Relaxed surfaces of PW18Ta4Sb (P4mm)

Miller indices refer to the conventional cell with roughly a = 3.2 Å, c = 38.2 Å. A slab's termination, or an adsorbate's site, needn't be the most stable one. Unless it was free, the lattice is the bulk crystal's, which may come from another functional.

A (001) slab (1 P, 1 Sb, 4 Ta and 18 W atoms), relaxed in r2SCAN with the first 17 atoms held:
24
Lattice="3.2055 0 0 0 3.2055 0 0 0 50.9123" pbc="T T F"
Ta 1.603 1.603 13.242
W 0 0 14.887
W 1.603 1.603 16.425
W 0 0 18.03
W 1.603 1.603 19.569
Ta 0 0 21.211
W 1.603 1.603 22.853
W 0 0 24.392
W 1.603 1.603 25.996
W 0 0 27.534
Ta 1.603 1.603 29.176
W 0 0 30.818
W 1.603 1.603 32.362
W 0 0 33.957
W 1.603 1.603 35.506
W 0 0 37.107
W 1.603 1.603 38.638
P 1.603 1.603 7.401
W 0 0 8.449
W 1.603 1.603 10.09
W 0 0 11.606
Ta 0 0 40.297
W 1.603 1.603 41.824
Sb 0 0 43.623

A (110) slab (5 P, 5 Sb, 20 Ta and 90 W atoms), relaxed in r2SCAN:
120
Lattice="4.5333 0 0 0 38.208 0 0 0 23.9666" pbc="T T F"
Sb 0 35.352 6.549
P 2.267 0.612 7.015
Ta 0 13.877 7.442
Ta 2.267 21.782 7.446
Ta 0 32.631 7.414
W 2.267 34.143 7.432
W 0 4.433 7.531
Ta 2.267 6.035 7.451
W 0 7.671 7.534
W 2.267 12.234 7.526
W 2.267 15.526 7.527
W 0 20.123 7.527
W 0 23.43 7.523
W 2.267 31.096 7.542
W 0 1.372 7.565
W 2.267 2.997 7.604
W 2.267 9.152 7.575
W 0 10.737 7.566
W 0 17.027 7.569
W 2.267 18.622 7.572
W 2.267 24.944 7.578
W 0 26.514 7.574
W 2.267 28.031 7.587
W 0 29.586 7.582
Sb 2.267 36.079 9.445
P 0 0.106 9.59
W 0 34.446 9.592
W 2.267 1.063 9.693
W 0 2.798 9.735
Ta 0 5.968 9.727
W 2.267 7.59 9.73
W 0 9.135 9.74
W 2.267 10.73 9.734
W 0 12.269 9.721
Ta 2.267 13.882 9.707
W 0 15.494 9.72
W 2.267 17.034 9.731
W 0 18.627 9.731
W 2.267 20.167 9.719
Ta 0 21.781 9.703
W 2.267 23.392 9.72
W 0 24.933 9.733
W 0 31.194 9.747
Ta 2.267 32.842 9.712
W 2.267 4.351 9.761
W 2.267 26.513 9.75
W 0 28.067 9.756
W 2.267 29.661 9.758
P 2.267 0.119 11.983
W 0 1.025 11.983
W 2.267 2.748 11.983
W 0 4.296 11.983
Ta 2.267 5.953 11.983
W 0 7.589 11.983
W 2.267 9.129 11.983
W 0 10.726 11.983
W 2.267 12.262 11.983
Ta 0 13.879 11.983
W 2.267 15.497 11.983
W 0 17.032 11.983
W 2.267 18.624 11.983
W 0 20.161 11.983
Ta 2.267 21.779 11.983
W 0 23.395 11.983
W 2.267 24.936 11.983
W 0 26.528 11.983
W 2.267 28.086 11.983
W 0 29.701 11.983
W 2.267 31.245 11.983
Ta 0 32.929 11.983
W 2.267 34.545 11.983
Sb 0 36.082 11.983
W 0 2.798 14.232
W 2.267 4.351 14.205
Ta 0 5.968 14.24
W 2.267 7.59 14.236
W 0 9.135 14.227
W 2.267 10.73 14.233
W 0 12.269 14.246
W 0 15.494 14.247
W 2.267 17.034 14.235
W 0 18.627 14.236
W 2.267 20.167 14.248
W 2.267 23.392 14.246
W 0 24.933 14.234
W 2.267 26.513 14.216
W 0 28.067 14.21
W 2.267 29.661 14.209
W 0 31.194 14.22
W 2.267 1.063 14.273
Ta 2.267 13.882 14.26
Ta 0 21.781 14.264
Ta 2.267 32.842 14.254
P 0 0.106 14.376
W 0 34.446 14.374
Sb 2.267 36.079 14.522
W 0 1.372 16.401
W 2.267 2.997 16.363
W 0 4.433 16.435
W 0 7.671 16.433
W 2.267 9.152 16.391
W 0 10.737 16.4
W 2.267 12.234 16.44
W 2.267 15.526 16.44
W 0 17.027 16.398
W 2.267 18.622 16.394
W 0 20.123 16.44
W 0 23.43 16.443
W 2.267 24.944 16.388
W 0 26.514 16.393
W 2.267 28.031 16.38
W 0 29.586 16.384
W 2.267 31.096 16.425
Ta 2.267 6.035 16.515
Ta 0 13.877 16.524
Ta 2.267 21.782 16.52
W 2.267 34.143 16.535
Ta 0 32.631 16.552
P 2.267 0.612 16.951
Sb 0 35.352 17.418

A (111) slab (5 P, 5 Sb, 20 Ta and 90 W atoms), relaxed in r2SCAN with the first 44 atoms held:
120
Lattice="4.5333 0 0 2.2666 38.2751 0 0 0 26.0833" pbc="T T F"
Ta 2.267 21.503 10.999
W 4.533 23.142 11.097
W 2.267 24.682 11.188
W 4.533 26.275 11.282
W 2.267 27.821 11.374
W 4.533 29.419 11.469
W 2.267 30.948 11.56
Ta 4.533 32.589 11.657
W 2.267 34.196 11.752
Sb 4.533 35.763 11.845
W 2.267 0.603 12.03
P 2.267 37.955 11.975
W 4.533 2.322 12.132
W 2.267 3.821 12.221
Ta 4.533 5.462 12.318
W 2.267 7.104 12.416
W 4.533 8.639 12.507
W 2.267 10.242 12.602
W 4.533 11.777 12.693
Ta 2.267 13.417 12.79
W 4.533 15.056 12.887
W 2.267 16.593 12.979
W 4.533 18.193 13.074
W 2.267 19.729 13.165
Ta 4.533 21.368 13.262
W 2.267 23.008 13.359
W 4.533 24.548 13.451
W 2.267 26.141 13.545
W 4.533 27.687 13.637
W 2.267 29.285 13.732
W 4.533 30.814 13.822
Ta 2.267 32.455 13.92
W 4.533 34.062 14.015
Sb 2.267 35.629 14.108
P 4.533 37.821 14.238
W 4.533 0.469 14.293
W 2.267 2.188 14.395
W 4.533 3.687 14.484
Ta 2.267 5.328 14.581
W 4.533 6.97 14.678
W 2.267 8.505 14.769
W 4.533 10.108 14.865
W 2.267 11.643 14.956
Ta 4.533 13.283 15.053
P 4.529 0.481 7.035
W 2.262 1.223 7.635
W 4.531 2.832 7.753
W 2.267 4.266 7.77
Ta 4.533 5.869 7.79
W 2.266 7.491 7.978
W 4.532 8.968 8.113
W 2.266 10.551 8.203
W 4.533 12.051 8.255
Ta 2.267 13.705 8.274
W 4.533 15.357 8.455
W 2.266 16.857 8.584
W 4.533 18.46 8.683
W 2.266 19.968 8.732
Ta 4.533 21.645 8.752
W 2.267 23.297 8.917
Sb 2.268 35.434 8.862
W 4.533 24.816 9.042
W 2.267 26.398 9.119
W 4.534 27.926 9.215
W 2.267 29.494 9.305
W 4.534 31.015 9.365
Ta 2.268 32.581 9.359
W 4.535 34.108 9.556
P 4.533 38.083 9.592
W 4.532 0.842 9.753
W 2.266 2.497 9.885
W 4.533 4.047 9.995
Ta 2.267 5.649 10.064
W 4.533 7.266 10.167
W 2.266 8.808 10.272
W 4.533 10.403 10.363
W 2.266 11.946 10.445
Ta 4.533 13.567 10.528
W 2.266 15.187 10.636
W 4.533 16.733 10.736
W 2.267 18.334 10.831
W 4.533 19.882 10.914
W 2.267 14.904 15.137
W 4.533 16.453 15.221
W 2.267 18.054 15.317
W 4.533 19.599 15.418
Ta 2.266 21.22 15.529
W 4.533 22.838 15.608
W 2.267 24.38 15.692
W 4.534 25.961 15.772
W 2.267 27.506 15.862
W 4.534 29.096 15.957
W 2.268 30.614 16.06
Ta 4.534 32.259 16.196
W 2.262 0.496 16.425
W 2.267 33.839 16.396
W 4.532 2.226 16.555
Sb 4.533 35.464 16.637
W 2.266 3.659 16.691
Ta 4.532 5.265 16.849
W 2.266 6.904 16.871
W 4.533 8.4 16.92
W 2.267 9.99 17.02
P 2.262 38.122 16.99
W 4.533 11.491 17.134
Ta 2.267 13.142 17.306
W 4.534 14.806 17.321
W 2.266 16.313 17.373
W 4.534 17.917 17.464
W 2.267 19.418 17.596
Ta 4.533 21.081 17.775
W 2.267 22.735 17.8
W 4.534 24.252 17.842
W 2.267 25.818 17.947
W 4.535 27.33 18.028
W 2.267 28.877 18.128
W 4.534 30.379 18.263
Ta 2.268 31.899 18.479
W 4.536 33.397 18.553
Sb 2.269 34.558 19.495

A (112) slab (5 P, 5 Sb, 20 Ta and 90 W atoms), relaxed in r2SCAN with the first 52 atoms held:
120
Lattice="4.5333 0 0 0 38.476 0 0 0 28.1464" pbc="T T F"
W 0 16.372 11.697
Sb 2.267 35.577 11.693
W 2.267 17.965 11.886
P 0 37.757 11.952
W 2.267 0.2 12.061
W 0 19.493 12.067
W 0 1.909 12.264
Ta 2.267 21.123 12.261
W 2.267 3.401 12.44
W 0 22.754 12.454
Ta 0 5.033 12.634
W 2.267 24.286 12.636
W 2.267 6.667 12.828
W 0 25.871 12.824
W 0 8.193 13.009
W 2.267 27.409 13.006
W 2.267 9.788 13.198
W 0 28.999 13.195
W 0 11.315 13.38
W 2.267 30.519 13.375
Ta 2.267 12.946 13.573
Ta 0 32.152 13.569
W 0 14.577 13.767
W 2.267 33.751 13.759
W 2.267 16.105 13.948
Sb 0 35.31 13.944
W 0 17.698 14.137
P 2.267 37.49 14.203
W 2.267 19.225 14.318
W 0 38.408 14.312
W 2.267 1.642 14.514
Ta 0 20.856 14.512
W 0 3.134 14.691
W 2.267 22.487 14.705
Ta 2.267 4.766 14.885
W 0 24.019 14.887
W 0 6.4 15.079
W 2.267 25.604 15.075
W 2.267 7.926 15.26
W 0 27.142 15.257
W 0 9.521 15.449
W 2.267 28.732 15.446
W 2.267 11.048 15.63
W 0 30.252 15.626
Ta 0 12.679 15.824
Ta 2.267 31.885 15.82
W 2.267 14.31 16.017
W 0 33.483 16.01
W 0 15.838 16.199
Sb 2.267 35.043 16.195
W 2.267 17.431 16.388
P 0 37.223 16.453
P 0 0.397 7.071
W 2.267 1.083 7.715
W 0 2.687 7.912
W 2.267 4.111 8.022
Ta 0 5.711 8.137
W 2.267 7.311 8.423
W 0 8.779 8.644
W 2.267 10.352 8.827
W 0 11.848 8.964
Ta 2.267 13.496 9.079
W 0 15.133 9.347
W 2.267 16.624 9.561
P 2.267 37.98 9.592
W 0 0.586 9.816
W 0 18.22 9.752
W 2.267 19.726 9.899
W 2.267 2.208 10.022
Ta 0 21.398 10.025
W 0 3.759 10.233
W 2.267 23.043 10.29
Ta 2.267 5.346 10.396
W 0 24.548 10.507
W 0 6.96 10.593
W 2.267 26.137 10.673
W 2.267 8.49 10.79
W 0 27.655 10.862
W 0 10.079 10.973
W 2.267 29.237 11.045
W 2.267 11.613 11.145
W 0 30.746 11.199
Ta 0 13.227 11.321
Ta 2.267 32.367 11.289
W 2.267 14.838 11.52
W 0 33.873 11.616
W 2.267 38.248 16.392
W 0 18.964 16.565
W 0 1.412 16.653
Ta 2.267 20.574 16.767
W 2.267 2.901 16.879
W 0 22.183 16.94
Ta 0 4.509 17.126
W 2.267 23.717 17.113
W 2.267 6.174 17.254
W 0 25.291 17.285
W 0 7.669 17.397
W 2.267 26.824 17.464
W 2.267 9.268 17.586
W 0 28.41 17.654
W 0 10.761 17.794
W 2.267 29.911 17.85
Ta 2.267 12.405 18.063
Ta 0 31.56 18.09
W 0 14.068 18.186
W 2.267 15.57 18.336
W 2.267 33.101 18.376
W 0 17.169 18.518
W 2.267 18.658 18.734
Sb 0 34.688 18.714
Ta 0 20.306 19.004
W 2.267 21.949 19.125
W 0 23.46 19.253
W 2.267 25.012 19.451
W 0 26.516 19.617
W 2.267 28.042 19.812
W 0 29.533 20.035
Ta 2.267 31.022 20.342
W 0 32.499 20.532
Sb 2.267 33.575 21.563

A (112) slab (5 P, 5 Sb, 20 Ta and 90 W atoms), relaxed in r2SCAN with the first 44 atoms held:
120
Lattice="4.5333 0 0 0 38.476 0 0 0 25.9653" pbc="T T F"
W 2.267 9.788 11.013
W 0 28.999 11.01
W 0 11.315 11.194
W 2.267 30.519 11.19
Ta 2.267 12.946 11.388
Ta 0 32.152 11.384
W 0 14.577 11.581
W 2.267 33.751 11.574
W 2.267 16.105 11.763
Sb 0 35.31 11.759
W 0 17.698 11.952
P 2.267 37.49 12.017
W 2.267 19.225 12.133
W 0 38.408 12.126
W 2.267 1.642 12.329
Ta 0 20.856 12.326
W 0 3.134 12.506
W 2.267 22.487 12.52
Ta 2.267 4.766 12.7
W 0 24.019 12.702
W 0 6.4 12.894
W 2.267 25.604 12.89
W 2.267 7.926 13.075
W 0 27.142 13.072
W 0 9.521 13.264
W 2.267 28.732 13.261
W 2.267 11.048 13.445
W 0 30.252 13.441
Ta 0 12.679 13.639
Ta 2.267 31.885 13.635
W 2.267 14.31 13.832
W 0 33.483 13.825
W 0 15.838 14.014
Sb 2.267 35.043 14.01
W 2.267 17.431 14.203
P 0 37.223 14.268
W 0 18.958 14.384
W 2.267 38.141 14.377
W 0 1.375 14.58
Ta 2.267 20.589 14.577
W 2.267 2.866 14.757
W 0 22.22 14.771
Ta 0 4.499 14.951
W 2.267 23.752 14.953
P 2.267 0.093 7.126
W 0 18.367 7.713
W 0 0.799 7.772
W 2.267 19.806 7.783
Ta 0 21.456 7.869
W 2.267 2.394 7.987
W 0 3.828 8.089
W 2.267 23.072 8.11
Ta 2.267 5.419 8.2
W 0 24.568 8.337
W 0 7.023 8.477
W 2.267 26.124 8.503
W 2.267 8.483 8.687
W 0 27.636 8.691
Sb 2.267 35.161 8.775
W 0 10.063 8.877
W 2.267 29.196 8.86
W 2.267 11.554 9.024
W 0 30.715 9.003
Ta 2.267 32.278 9.089
Ta 0 13.222 9.171
W 2.267 14.857 9.406
W 0 33.79 9.376
W 0 16.373 9.581
P 0 37.755 9.647
W 2.267 17.939 9.67
W 2.267 0.298 9.869
W 0 19.517 9.908
W 0 1.943 10.096
Ta 2.267 21.129 10.077
W 2.267 3.482 10.298
W 0 22.746 10.282
Ta 0 5.075 10.46
W 2.267 24.28 10.471
W 2.267 6.682 10.655
W 0 25.858 10.668
W 0 8.212 10.844
W 2.267 27.401 10.846
W 2.267 6.123 15.131
W 0 25.31 15.111
W 0 7.664 15.299
W 2.267 26.845 15.286
W 2.267 9.257 15.49
W 0 28.424 15.47
W 0 10.791 15.682
W 2.267 29.933 15.664
Ta 2.267 12.409 15.887
Ta 0 31.565 15.896
W 0 14.019 16.055
W 2.267 33.131 16.186
W 2.267 15.595 16.303
W 0 17.162 16.383
Sb 0 34.742 16.521
W 0 38.038 16.507
W 2.267 18.673 16.558
W 2.267 1.285 16.735
Ta 0 20.318 16.792
W 2.267 21.981 16.942
W 0 2.707 16.961
P 2.267 37.36 17.038
W 0 23.491 17.081
Ta 2.267 4.299 17.208
W 0 5.938 17.317
W 2.267 25.054 17.283
W 2.267 7.424 17.449
W 0 26.554 17.441
W 0 8.987 17.633
W 2.267 28.091 17.631
W 0 29.578 17.848
W 2.267 10.466 17.854
Ta 0 12.086 18.097
W 2.267 13.724 18.185
Ta 2.267 31.083 18.156
W 0 15.162 18.252
W 0 32.575 18.316
Sb 2.267 33.68 19.324

A (113) slab (5 P, 5 Sb, 20 Ta and 90 W atoms), relaxed in r2SCAN with the first 72 atoms held:
120
Lattice="4.5333 0 0 2.2666 38.8083 0 0 0 30.1363" pbc="T T F"
W 2.267 11.218 11.805
W 4.533 24.211 11.815
P 2.267 37.699 11.913
Ta 4.533 12.836 12.093
W 2.267 25.782 12.095
W 4.533 38.609 12.075
W 4.533 1.496 12.377
W 2.267 14.452 12.38
W 4.533 27.307 12.366
W 2.267 2.974 12.64
W 2.267 28.883 12.646
W 4.533 15.967 12.65
Ta 4.533 4.592 12.928
W 2.267 17.546 12.931
W 4.533 30.39 12.915
W 2.267 6.212 13.216
W 4.533 19.061 13.201
Ta 2.267 32.009 13.203
W 4.533 7.726 13.486
Ta 2.267 20.678 13.488
W 4.533 33.594 13.485
W 2.267 9.307 13.767
W 4.533 22.294 13.776
Sb 2.267 35.14 13.76
W 4.533 10.821 14.037
W 2.267 23.814 14.047
P 4.533 37.301 14.145
Ta 2.267 12.438 14.324
W 4.533 25.384 14.326
W 2.267 38.212 14.307
W 2.267 1.099 14.608
W 4.533 14.055 14.612
W 2.267 26.91 14.598
W 4.533 2.577 14.872
W 2.267 15.57 14.882
W 4.533 28.486 14.878
W 2.267 29.993 15.146
Ta 2.267 4.195 15.16
W 4.533 17.149 15.163
W 4.533 5.815 15.448
W 2.267 18.664 15.432
Ta 4.533 31.612 15.434
W 2.267 7.329 15.717
Ta 4.533 20.281 15.72
W 2.267 33.197 15.716
W 4.533 8.91 15.999
W 2.267 21.897 16.008
Sb 4.533 34.743 15.992
W 2.267 10.424 16.268
W 4.533 23.416 16.278
P 2.267 36.904 16.376
W 4.533 37.815 16.538
Ta 4.533 12.041 16.556
W 2.267 24.987 16.558
W 4.533 0.702 16.84
W 2.267 13.658 16.844
W 4.533 26.513 16.829
W 2.267 2.18 17.103
W 4.533 15.173 17.113
W 2.267 28.089 17.11
Ta 4.533 3.798 17.391
W 2.267 16.752 17.394
W 4.533 29.596 17.378
W 2.267 5.418 17.679
W 4.533 18.266 17.664
Ta 2.267 31.214 17.666
W 4.533 6.932 17.949
W 4.533 32.8 17.948
Ta 2.267 19.883 17.952
W 2.267 8.513 18.23
W 4.533 21.5 18.239
Sb 2.267 34.345 18.223
P 4.534 0.282 7.117
W 2.267 0.917 7.8
W 4.534 2.535 8.06
W 2.267 3.943 8.278
Ta 4.534 5.525 8.475
W 2.267 7.101 8.851
W 4.534 8.556 9.157
W 2.267 10.111 9.424
P 4.533 38.076 9.588
W 4.533 11.602 9.656
W 4.533 0.35 9.841
Ta 2.267 13.24 9.872
W 2.267 1.933 10.149
W 4.533 14.861 10.237
W 4.534 3.462 10.454
W 2.267 16.344 10.532
Ta 2.267 5.035 10.713
W 4.534 17.93 10.817
W 4.534 6.635 11.002
W 2.267 19.426 11.05
W 2.267 8.144 11.285
Ta 4.533 21.091 11.265
W 4.533 9.716 11.557
W 2.267 22.716 11.619
W 4.534 10.001 18.422
W 2.267 22.994 18.489
W 4.533 24.55 18.746
Ta 2.267 11.628 18.781
W 4.533 13.286 18.992
W 2.266 26.063 19.013
W 2.266 14.781 19.229
W 4.533 27.63 19.293
W 4.534 16.367 19.509
W 2.266 29.11 19.583
W 2.266 17.85 19.805
Ta 4.533 30.73 19.929
Ta 4.533 19.474 20.171
W 2.266 32.2 20.349
W 2.266 21.101 20.392
W 4.533 22.604 20.619
Sb 4.532 33.777 20.749
W 2.266 24.136 20.892
W 4.533 25.625 21.147
W 2.266 27.127 21.427
W 4.533 28.593 21.746
Ta 2.266 30.048 22.154
W 4.533 31.498 22.441
Sb 2.266 32.518 23.529

A (104) slab (4 P, 4 Sb, 16 Ta and 72 W atoms), relaxed in r2SCAN with the first 32 atoms held:
96
Lattice="3.2055 0 0 0 40.302 0 0 0 26.2502" pbc="T T F"
Ta 1.603 0.98 11.526
W 0 6.03 11.53
W 1.603 11.112 11.545
W 0 16.06 11.515
W 1.603 21.146 11.531
W 0 26.155 11.521
W 1.603 31.201 11.524
W 0 36.158 11.497
W 1.603 3.998 12.539
Ta 0 9.045 12.542
W 1.603 14.091 12.545
W 1.603 24.128 12.532
Ta 0 29.165 12.531
W 0 39.214 12.523
W 0 19.173 12.56
P 1.603 34.772 12.722
W 1.603 6.978 13.539
W 1.603 27.097 13.528
Sb 0 32.18 13.543
W 0 2.03 13.569
W 0 12.061 13.554
Ta 1.603 17.107 13.557
W 0 22.149 13.558
W 1.603 37.281 13.564
W 0 35.138 14.536
W 0 5.01 14.569
W 1.603 10.092 14.584
W 0 15.04 14.554
W 1.603 20.126 14.57
W 0 25.135 14.56
W 1.603 30.182 14.563
Ta 1.603 40.263 14.565
Sb 0 30.84 5.829
W 1.603 29.04 7.492
Ta 1.603 19.063 7.618
W 0 4.139 7.7
W 1.603 8.9 7.67
W 0 14.03 7.723
W 0 24.087 7.73
W 1.603 39.288 7.712
W 1.603 31.57 8.1
Ta 1.603 2.106 8.448
W 0 7.076 8.519
W 1.603 12.188 8.516
W 0 17.104 8.499
W 1.603 22.185 8.542
W 0 27.118 8.515
W 0 37.486 8.503
W 0 0.042 9.488
W 1.603 5.033 9.533
Ta 0 10.079 9.471
W 1.603 15.117 9.51
W 0 20.171 9.485
W 1.603 25.121 9.51
Ta 0 30.029 9.534
P 1.603 35.861 9.566
Sb 0 33.034 10.007
W 0 3.058 10.54
W 1.603 8.004 10.522
Ta 1.603 18.123 10.532
W 1.603 28.059 10.508
W 0 13.07 10.556
W 0 23.136 10.556
W 1.603 38.3 10.556
W 1.603 3.004 15.54
W 1.603 13.081 15.544
W 1.603 23.102 15.534
Ta 0 8.031 15.567
W 0 18.144 15.572
Ta 0 28.135 15.604
W 0 38.218 15.567
P 1.603 33.63 15.754
W 0 0.996 16.616
W 1.603 5.979 16.607
W 0 11.034 16.589
Ta 1.603 16.07 16.628
W 0 21.105 16.576
W 1.603 26.025 16.576
W 1.603 36.24 16.579
Sb 0 31.117 16.985
W 0 34.19 17.43
W 0 3.972 17.551
W 1.603 9.042 17.601
W 0 13.961 17.582
W 1.603 19.073 17.567
W 0 24.02 17.552
W 1.603 28.863 17.685
Ta 1.603 39.231 17.658
W 1.603 2.087 18.363
W 1.603 12.117 18.377
W 0 17.248 18.421
W 1.603 22.15 18.363
Ta 0 7.085 18.48
Ta 0 27 18.538
W 0 37.115 18.457
P 1.603 35.284 19.079

A (103) slab (4 P, 4 Sb, 16 Ta and 72 W atoms), relaxed in r2SCAN with the first 36 atoms held:
96
Lattice="3.2055 0 0 0 39.3996 0 0 0 26.9645" pbc="T T F"
Ta 1.603 2.959 11.341
W 1.603 16.109 11.346
W 1.603 29.152 11.323
Ta 0 11.078 11.732
W 0 24.221 11.735
W 0 37.247 11.708
W 1.603 6.045 12.118
Ta 1.603 19.194 12.122
W 1.603 32.307 12.117
W 0 0.974 12.495
W 0 14.163 12.509
W 0 27.276 12.504
W 1.603 9.094 12.886
W 1.603 22.283 12.9
P 1.603 35.959 13.036
W 0 4.163 13.297
W 0 17.21 13.276
Ta 0 30.355 13.278
W 1.603 12.279 13.687
W 1.603 25.332 13.667
W 1.603 38.526 13.682
W 0 7.211 14.064
W 0 20.395 14.077
Sb 0 33.439 14.055
Ta 1.603 2.176 14.45
W 1.603 28.369 14.432
W 1.603 15.327 14.454
Ta 0 10.296 14.841
W 0 23.439 14.843
W 0 36.465 14.816
W 1.603 5.263 15.227
Ta 1.603 18.411 15.231
W 1.603 31.525 15.226
W 0 0.191 15.603
W 0 13.381 15.617
W 0 26.493 15.612
Sb 0 31.666 6.393
W 1.603 0.671 7.676
W 1.603 13.959 7.681
W 1.603 26.803 7.729
W 0 8.699 8.09
W 0 21.977 8.068
W 1.603 30.026 8.161
Ta 1.603 3.832 8.364
W 1.603 16.737 8.404
Ta 0 11.922 8.581
W 1.603 32.46 8.636
W 0 38.356 8.606
W 0 25.016 8.669
W 1.603 6.913 9.046
Ta 1.603 20.027 8.969
W 0 1.875 9.383
W 0 28.03 9.393
W 0 14.932 9.47
W 1.603 9.934 9.755
W 1.603 23.062 9.813
P 1.603 36.815 9.803
W 0 18.008 10.102
W 0 4.976 10.164
Ta 0 31.028 10.222
Sb 0 34.045 10.496
W 1.603 13.044 10.597
W 1.603 26.101 10.608
W 1.603 39.311 10.606
W 0 7.994 10.995
W 0 21.164 10.987
W 1.603 8.325 15.978
W 1.603 21.501 15.969
P 1.603 35.068 16.17
W 0 3.377 16.392
W 0 16.449 16.365
Ta 0 29.558 16.428
W 1.603 24.528 16.768
W 1.603 37.713 16.783
W 1.603 11.484 16.863
W 0 6.431 17.147
W 0 19.566 17.212
W 1.603 14.562 17.49
Ta 1.603 1.384 17.582
W 1.603 27.526 17.563
Sb 0 32.62 17.556
W 0 35.751 17.803
W 0 22.599 17.916
Ta 0 9.463 17.993
W 1.603 4.455 18.306
Ta 1.603 17.576 18.381
W 0 25.657 18.5
W 1.603 30.433 18.463
W 0 12.763 18.562
W 0 38.77 18.634
W 1.603 7.505 18.889
W 1.603 20.815 18.868
W 0 2.705 19.297
W 0 15.531 19.281
P 1.603 37.011 19.34
Ta 0 28.671 19.479

A (102) slab (4 P, 4 Sb, 16 Ta and 72 W atoms), relaxed in r2SCAN with the first 36 atoms held:
96
Lattice="3.2055 0 0 0 38.7421 0 0 0 27.3796" pbc="T T F"
Ta 1.603 4.468 11.404
W 1.603 23.854 11.407
W 0 15.73 11.669
Sb 0 35.067 11.663
W 1.603 7.607 11.931
W 1.603 26.956 11.927
W 0 18.828 12.189
W 0 38.145 12.179
W 1.603 30.044 12.445
W 1.603 10.707 12.451
W 0 2.582 12.713
W 0 22.067 12.732
W 1.603 13.947 12.995
W 1.603 33.253 12.984
W 0 5.825 13.257
W 0 25.163 13.251
W 1.603 17.046 13.515
P 1.603 36.967 13.607
W 0 8.925 13.777
W 0 28.269 13.773
W 1.603 0.835 14.045
Ta 1.603 20.183 14.041
Ta 0 12.062 14.303
Ta 0 31.4 14.298
Ta 1.603 3.937 14.565
W 1.603 23.324 14.568
W 0 15.199 14.83
Sb 0 34.537 14.824
W 1.603 7.076 15.092
W 1.603 26.425 15.088
W 0 18.298 15.35
W 0 37.614 15.341
W 1.603 10.177 15.612
W 1.603 29.514 15.607
W 0 2.051 15.874
W 0 21.537 15.893
W 0 9.919 7.692
W 0 29.182 7.708
Ta 1.603 21.154 7.834
W 1.603 1.828 7.935
Sb 0 35.315 7.881
Ta 0 13.015 8.084
Ta 0 32.441 8.071
Ta 1.603 5.061 8.37
W 1.603 24.365 8.46
W 0 16.289 8.721
W 1.603 8.21 8.79
W 1.603 27.477 8.798
W 0 0.158 8.991
W 0 19.399 9.025
W 1.603 11.256 9.309
W 1.603 30.552 9.28
W 0 3.186 9.531
W 0 22.569 9.536
W 1.603 33.754 9.686
W 1.603 14.485 9.787
W 0 6.371 10.063
W 0 25.667 10.085
W 1.603 17.584 10.336
P 1.603 37.535 10.324
W 0 28.772 10.647
W 0 9.449 10.659
W 1.603 1.347 10.908
Ta 1.603 20.713 10.888
Ta 0 31.918 11.135
Ta 0 12.603 11.163
W 1.603 13.394 16.122
W 1.603 32.787 16.278
W 0 5.299 16.406
W 0 24.641 16.369
W 1.603 16.537 16.629
W 0 8.382 16.908
W 0 27.737 16.942
P 1.603 36.299 16.878
W 1.603 0.29 17.194
Ta 1.603 19.637 17.272
Ta 0 30.838 17.415
Ta 0 11.514 17.552
Ta 1.603 3.417 17.74
W 1.603 22.796 17.72
W 0 14.693 17.882
W 1.603 25.869 18.205
W 1.603 6.521 18.26
W 0 37.241 18.389
W 0 17.693 18.528
Sb 0 33.761 18.474
W 1.603 9.481 18.575
W 1.603 29.04 18.744
W 0 21.082 18.874
W 0 1.531 18.965
W 1.603 13.21 19.225
W 0 24.202 19.315
W 0 4.848 19.371
W 1.603 31.463 19.384
W 1.603 15.934 19.605
P 1.603 38.587 19.823

A (105) slab (4 P, 4 Sb, 16 Ta and 72 W atoms), relaxed in r2SCAN with the first 35 atoms held:
96
Lattice="3.2055 0 0 0 41.4335 0 0 0 26.6109" pbc="T T F"
W 0 0.735 11.176
W 1.603 29.977 11.277
W 0 17.906 11.427
W 1.603 5.672 11.509
W 0 34.923 11.613
W 1.603 22.849 11.762
W 0 10.74 11.897
Ta 1.603 40.031 12.018
Ta 0 27.873 12.132
Ta 1.603 15.772 12.27
W 0 3.633 12.392
W 0 20.8 12.641
P 1.603 33.45 12.733
W 1.603 8.701 12.78
W 0 37.895 12.86
W 1.603 25.737 12.974
W 0 13.637 13.112
W 1.603 1.533 13.249
Sb 0 30.805 13.362
W 1.603 18.709 13.502
Ta 0 6.566 13.622
W 1.603 35.891 13.757
W 0 23.705 13.86
W 1.603 11.599 13.995
W 0 40.928 14.132
W 1.603 28.737 14.233
W 0 16.666 14.383
W 1.603 4.432 14.465
W 0 33.683 14.569
W 1.603 21.609 14.718
W 0 9.5 14.853
Ta 1.603 38.791 14.974
Ta 0 26.633 15.088
Ta 1.603 14.532 15.226
W 0 2.393 15.348
Sb 0 33.394 7.199
Ta 0 8.947 7.875
W 1.603 21.103 7.856
W 1.603 38.244 8.07
W 0 26.082 8.205
W 1.603 13.939 8.325
W 0 2.019 8.431
W 1.603 31.363 8.383
W 0 19.202 8.534
W 1.603 6.924 8.624
W 0 36.297 8.696
W 1.603 24.136 8.869
W 0 12.009 8.992
Ta 1.603 41.352 9.019
Ta 0 29.235 9.085
Ta 1.603 17.038 9.266
W 0 4.908 9.463
W 0 22.041 9.697
P 1.603 34.729 9.67
W 1.603 9.919 9.799
W 0 39.195 9.884
W 1.603 27.039 10.009
W 0 14.897 10.157
W 1.603 2.786 10.307
Sb 0 32.13 10.403
W 1.603 19.927 10.602
Ta 0 7.8 10.693
W 1.603 37.107 10.827
W 0 24.94 10.938
W 1.603 12.81 11.068
W 0 19.56 15.563
W 1.603 7.472 15.723
P 1.603 32.088 15.677
W 0 36.676 15.83
W 1.603 24.479 15.912
W 0 12.429 16.046
W 1.603 0.31 16.151
W 1.603 17.458 16.459
Ta 0 5.324 16.614
Sb 0 29.499 16.717
W 1.603 34.615 16.684
W 0 22.425 16.767
W 1.603 10.396 16.926
W 0 39.674 17.083
W 1.603 27.238 17.208
W 0 15.411 17.319
W 1.603 3.133 17.397
W 0 32.507 17.39
W 1.603 20.333 17.646
W 0 8.252 17.786
Ta 1.603 37.519 17.996
Ta 0 25.248 18.062
W 0 1.137 18.199
Ta 1.603 13.297 18.172
W 0 18.422 18.317
W 1.603 6.395 18.503
W 0 35.359 18.62
W 1.603 23.167 18.653
W 0 11.209 18.776
W 1.603 40.606 18.886
P 1.603 33.486 19.111
